Relaxed structures from a DFT study of SiI(CH3)2 adsorbed on Mo(110)

They can include metastable forms and reference structures, such as a clean host or a free molecule. Learned potentials proposed many of the starting structures, and made any amorphous part.

A slab (C2H6IMo64Si), relaxed in rev-vdW-DF2 with the first 32 atoms held:
74
Lattice="10.9074 0 0 -3.6358 10.2836 0 0 0 25" pbc="T T F"
Mo 0 0 6
Mo 2.727 0 6
Mo 5.454 0 6
Mo 8.181 0 6
Mo -0.909 2.571 6
Mo 1.818 2.571 6
Mo 4.545 2.571 6
Mo 7.272 2.571 6
Mo -1.818 5.142 6
Mo 0.909 5.142 6
Mo 3.636 5.142 6
Mo 6.363 5.142 6
Mo -2.727 7.713 6
Mo 0 7.713 6
Mo 2.727 7.713 6
Mo 5.454 7.713 6
Mo 0.909 1.285 8.226
Mo 3.636 1.285 8.226
Mo 6.363 1.285 8.226
Mo 9.089 1.285 8.226
Mo 0 3.856 8.226
Mo 2.727 3.856 8.226
Mo 5.454 3.856 8.226
Mo 8.181 3.856 8.226
Mo -0.909 6.427 8.226
Mo 1.818 6.427 8.226
Mo 4.545 6.427 8.226
Mo 7.272 6.427 8.226
Mo -1.818 8.998 8.226
Mo 0.909 8.998 8.226
Mo 3.636 8.998 8.226
Mo 6.363 8.998 8.226
Mo 8.189 0.022 10.428
Mo 0.893 5.128 10.43
Mo -2.716 7.73 10.429
Mo 2.741 0.002 10.468
Mo 10.904 0.002 10.465
Mo 1.811 2.571 10.464
Mo 4.541 2.569 10.456
Mo 7.266 2.575 10.468
Mo 9.988 2.576 10.47
Mo -1.816 5.14 10.467
Mo 3.634 5.146 10.478
Mo 6.353 5.146 10.46
Mo 0.01 7.706 10.467
Mo 2.739 7.704 10.474
Mo 5.446 7.72 10.476
Mo 1.826 10.274 10.469
Mo 6.385 1.242 12.577
Mo 0.9 1.283 12.599
Mo 3.63 1.267 12.597
Mo 9.081 1.312 12.608
Mo 2.681 3.841 12.583
Mo -0.012 3.861 12.608
Mo 8.189 3.889 12.647
Mo -0.887 6.417 12.602
Mo 1.802 6.409 12.609
Mo 7.307 6.457 12.595
Mo -1.819 8.982 12.598
Mo 0.851 9.04 12.632
Mo 3.646 9.015 12.611
Mo 6.36 9.017 12.587
Mo 5.399 3.809 12.666
Mo 4.62 6.385 12.728
Si 6.353 5.275 14.599
H 5.167 2.83 14.66
I 3.079 7.455 14.913
C 5.613 3.631 15.31
H 6.424 3.127 15.858
H 4.804 3.918 16.001
H 7.215 7.166 16.009
C 6.799 6.171 16.213
H 7.546 5.58 16.766
H 5.902 6.276 16.845

A slab (C2H6IMo64Si), relaxed in rev-vdW-DF2 with the first 32 atoms held:
74
Lattice="10.9074 0 0 -3.6358 10.2836 0 0 0 25" pbc="T T F"
Mo 0 0 6
Mo 2.727 0 6
Mo 5.454 0 6
Mo 8.181 0 6
Mo -0.909 2.571 6
Mo 1.818 2.571 6
Mo 4.545 2.571 6
Mo 7.272 2.571 6
Mo -1.818 5.142 6
Mo 0.909 5.142 6
Mo 3.636 5.142 6
Mo 6.363 5.142 6
Mo -2.727 7.713 6
Mo 0 7.713 6
Mo 2.727 7.713 6
Mo 5.454 7.713 6
Mo 0.909 1.285 8.226
Mo 3.636 1.285 8.226
Mo 6.363 1.285 8.226
Mo 9.089 1.285 8.226
Mo 0 3.856 8.226
Mo 2.727 3.856 8.226
Mo 5.454 3.856 8.226
Mo 8.181 3.856 8.226
Mo -0.909 6.427 8.226
Mo 1.818 6.427 8.226
Mo 4.545 6.427 8.226
Mo 7.272 6.427 8.226
Mo -1.818 8.998 8.226
Mo 0.909 8.998 8.226
Mo 3.636 8.998 8.226
Mo 6.363 8.998 8.226
Mo 0.003 0 10.457
Mo 2.726 0.007 10.457
Mo 5.456 0.002 10.47
Mo 8.186 -0.001 10.461
Mo -0.912 2.578 10.463
Mo 1.817 2.57 10.458
Mo 4.541 2.569 10.464
Mo 7.268 2.569 10.461
Mo 0.905 5.145 10.46
Mo 3.638 5.142 10.458
Mo 6.36 5.13 10.454
Mo 9.08 5.147 10.48
Mo -2.726 7.713 10.475
Mo 0.002 7.715 10.466
Mo 2.726 7.711 10.459
Mo 5.459 7.708 10.462
Mo 0.908 1.289 12.603
Mo 3.635 1.289 12.604
Mo 6.347 1.277 12.593
Mo 9.097 1.27 12.591
Mo 0.026 3.848 12.599
Mo 5.436 3.848 12.593
Mo 8.166 3.837 12.636
Mo 2.73 3.859 12.599
Mo -0.837 6.403 12.62
Mo 1.825 6.435 12.607
Mo 4.552 6.428 12.602
Mo 7.233 6.463 12.625
Mo -1.833 9.036 12.601
Mo 0.933 9.003 12.595
Mo 3.638 8.994 12.605
Mo 6.325 9.034 12.607
H 9.005 3.764 14.641
I -2.209 7.187 14.997
H 7.248 4.011 15.222
H 0.2 4.585 15.407
C 8.276 3.745 15.515
H 8.273 2.708 15.891
C -0.039 4.626 16.492
Si 9.018 4.968 16.805
H 0.189 3.629 16.913
H 0.635 5.352 16.967

A slab (C2H6IMo64Si), relaxed in rev-vdW-DF2 with the first 32 atoms held:
74
Lattice="10.9074 0 0 -3.6358 10.2836 0 0 0 25" pbc="T T F"
Mo 0 0 6
Mo 2.727 0 6
Mo 5.454 0 6
Mo 8.181 0 6
Mo -0.909 2.571 6
Mo 1.818 2.571 6
Mo 4.545 2.571 6
Mo 7.272 2.571 6
Mo -1.818 5.142 6
Mo 0.909 5.142 6
Mo 3.636 5.142 6
Mo 6.363 5.142 6
Mo -2.727 7.713 6
Mo 0 7.713 6
Mo 2.727 7.713 6
Mo 5.454 7.713 6
Mo 0.909 1.285 8.226
Mo 3.636 1.285 8.226
Mo 6.363 1.285 8.226
Mo 9.089 1.285 8.226
Mo 0 3.856 8.226
Mo 2.727 3.856 8.226
Mo 5.454 3.856 8.226
Mo 8.181 3.856 8.226
Mo -0.909 6.427 8.226
Mo 1.818 6.427 8.226
Mo 4.545 6.427 8.226
Mo 7.272 6.427 8.226
Mo -1.818 8.998 8.226
Mo 0.909 8.998 8.226
Mo 3.636 8.998 8.226
Mo 6.363 8.998 8.226
Mo 1.8 2.56 10.45
Mo 3.653 5.138 10.446
Mo 5.465 7.746 10.425
Mo 7.272 10.269 10.44
Mo 2.726 0.001 10.464
Mo 5.452 0.003 10.457
Mo 8.179 0.005 10.459
Mo -0.906 2.566 10.47
Mo 4.531 2.582 10.487
Mo 7.26 2.582 10.463
Mo -1.814 5.138 10.456
Mo 0.924 5.132 10.486
Mo 6.359 5.147 10.472
Mo -2.725 7.707 10.464
Mo 0.003 7.705 10.462
Mo 2.726 7.709 10.466
Mo 0.942 1.248 12.597
Mo 3.693 1.231 12.609
Mo 6.369 1.256 12.596
Mo 9.071 1.281 12.584
Mo 8.191 3.855 12.596
Mo -0.907 6.436 12.609
Mo 1.82 6.44 12.623
Mo 7.287 6.421 12.606
Mo 4.565 6.477 12.579
Mo -1.824 9.006 12.611
Mo 0.904 8.989 12.605
Mo 3.623 8.992 12.617
Mo 6.349 8.983 12.578
Mo 2.71 3.831 12.676
Mo 5.469 3.839 12.706
Mo -0.089 3.916 12.653
Si 4.014 5.072 14.578
H 6.102 3.318 14.751
I 1.22 2.826 14.901
C 5.356 3.899 15.362
H 2.27 6.321 15.884
H 4.831 3.135 15.957
H 5.979 4.531 16.015
C 3.191 5.775 16.138
H 3.888 6.483 16.614
H 2.953 4.98 16.861

A slab (C2H6IMo64Si), relaxed in rev-vdW-DF2 with the first 32 atoms held:
74
Lattice="10.9074 0 0 -3.6358 10.2836 0 0 0 25" pbc="T T F"
Mo 0 0 6
Mo 2.727 0 6
Mo 5.454 0 6
Mo 8.181 0 6
Mo -0.909 2.571 6
Mo 1.818 2.571 6
Mo 4.545 2.571 6
Mo 7.272 2.571 6
Mo -1.818 5.142 6
Mo 0.909 5.142 6
Mo 3.636 5.142 6
Mo 6.363 5.142 6
Mo -2.727 7.713 6
Mo 0 7.713 6
Mo 2.727 7.713 6
Mo 5.454 7.713 6
Mo 0.909 1.285 8.226
Mo 3.636 1.285 8.226
Mo 6.363 1.285 8.226
Mo 9.089 1.285 8.226
Mo 0 3.856 8.226
Mo 2.727 3.856 8.226
Mo 5.454 3.856 8.226
Mo 8.181 3.856 8.226
Mo -0.909 6.427 8.226
Mo 1.818 6.427 8.226
Mo 4.545 6.427 8.226
Mo 7.272 6.427 8.226
Mo -1.818 8.998 8.226
Mo 0.909 8.998 8.226
Mo 3.636 8.998 8.226
Mo 6.363 8.998 8.226
Mo 2.724 0.006 10.458
Mo 5.453 0.001 10.46
Mo 1.815 2.575 10.478
Mo 4.54 2.574 10.462
Mo 7.274 2.572 10.46
Mo 9.994 2.56 10.454
Mo -1.816 5.138 10.459
Mo 0.911 5.142 10.472
Mo 3.635 5.142 10.472
Mo 6.362 5.139 10.458
Mo -2.722 7.709 10.459
Mo 0 7.714 10.458
Mo 2.728 7.724 10.455
Mo 5.455 7.712 10.471
Mo -3.633 10.281 10.465
Mo 4.541 10.282 10.465
Mo 0.913 1.242 12.634
Mo 3.649 1.277 12.6
Mo 6.364 1.286 12.6
Mo 9.072 1.283 12.591
Mo 2.794 3.809 12.646
Mo -0.035 3.907 12.589
Mo 5.455 3.86 12.607
Mo 8.182 3.86 12.609
Mo 4.562 6.431 12.596
Mo 7.277 6.416 12.604
Mo -0.953 6.467 12.614
Mo 1.804 6.468 12.59
Mo -1.811 8.981 12.597
Mo 0.907 9.009 12.602
Mo 3.637 9.004 12.602
Mo 6.35 8.986 12.591
H 0.146 1.558 14.654
I 1.407 4.684 14.977
H 1.858 1.188 15.286
H 9.255 2.921 15.421
C 0.793 1.279 15.545
H 0.43 0.301 15.902
C 9.492 2.906 16.506
Si 0.449 2.667 16.838
H 8.971 2.032 16.939
H 9.073 3.808 16.975
